Relaxed crystal structures

Cs2HfCl6 (P-3m1), relaxed in r2SCAN:
{"group": "P-3m1", "cell": {"a": 7.321, "c": 6.06}, "sites": [["Cs", "2d", "1/3", "2/3", 0.7342], ["Hf", "1a", 0, 0, 0], ["Cl", "6i", 0.1599, -0.1599, 0.2295]]}

Cs2HfCl6 (P-3m1), relaxed in HSE06:
{"group": "P-3m1", "cell": {"a": 7.406, "c": 6.235}, "sites": [["Cs", "2d", "1/3", "2/3", 0.7396], ["Hf", "1a", 0, 0, 0], ["Cl", "6i", 0.1581, -0.1581, 0.2232]]}

CsRbHfCl6 (P3m1), relaxed in r2SCAN:
{"group": "P3m1", "cell": {"a": 7.228, "c": 6.005}, "sites": [["Cs", "1b", "1/3", "2/3", 0.737], ["Rb", "1c", "2/3", "1/3", 0.2535], ["Hf", "1a", 0, 0, 0.0054], ["Cl", "3d", 0.1615, -0.1615, 0.2376], ["Cl", "3d", -0.1623, 0.1623, 0.775]]}

Fr2HfCl6 (Fm-3m), relaxed in r2SCAN:
{"group": "Fm-3m", "cell": {"a": 10.652}, "sites": [["Fr", "8c", 0.25, 0.25, 0.25], ["Hf", "4a", 0, 0, 0], ["Cl", "24e", 0.2309, 0, 0]]}

Cs2HfBrCl5 (Cm), relaxed in r2SCAN:
{"group": "Cm", "cell": {"a": 12.824, "b": 7.374, "c": 6.133, "beta": 89.44}, "sites": [["Cs", "2a", 0.336, 0, 0.734], ["Cs", "2a", 0.6651, 0, 0.2614], ["Hf", "2a", -0.0027, 0, -0.007], ["Br", "2a", 0.1662, 0, 0.2345], ["Cl", "2a", -0.1601, 0, -0.2301], ["Cl", "4b", -0.08, 0.2372, 0.2244], ["Cl", "4b", 0.0778, 0.2386, -0.2319]]}

Cs2HfCl6 (P63mc), relaxed in r2SCAN:
{"group": "P6_3mc", "cell": {"a": 7.375, "c": 12.084}, "sites": [["Cs", "2a", 0, 0, 0], ["Cs", "2b", "1/3", "2/3", 0.258], ["Hf", "2b", "1/3", "2/3", 0.6356], ["Cl", "6c", 0.5104, -0.5104, 0.0166], ["Cl", "6c", 0.8261, -0.8261, 0.2491]]}

Cs2HfCl6 (P-3m1), relaxed in r2SCAN:
{"group": "P-3m1", "cell": {"a": 7.386, "c": 18.162}, "sites": [["Cs", "2d", "1/3", "2/3", 0.0872], ["Cs", "2c", 0, 0, 0.2502], ["Cs", "2d", "1/3", "2/3", 0.4185], ["Hf", "1a", 0, 0, 0], ["Hf", "2d", "1/3", "2/3", 0.6691], ["Cl", "6i", 0.843, -0.843, 0.0779], ["Cl", "6i", 0.5076, -0.5076, 0.2552], ["Cl", "6i", 0.8228, -0.8228, 0.4101]]}
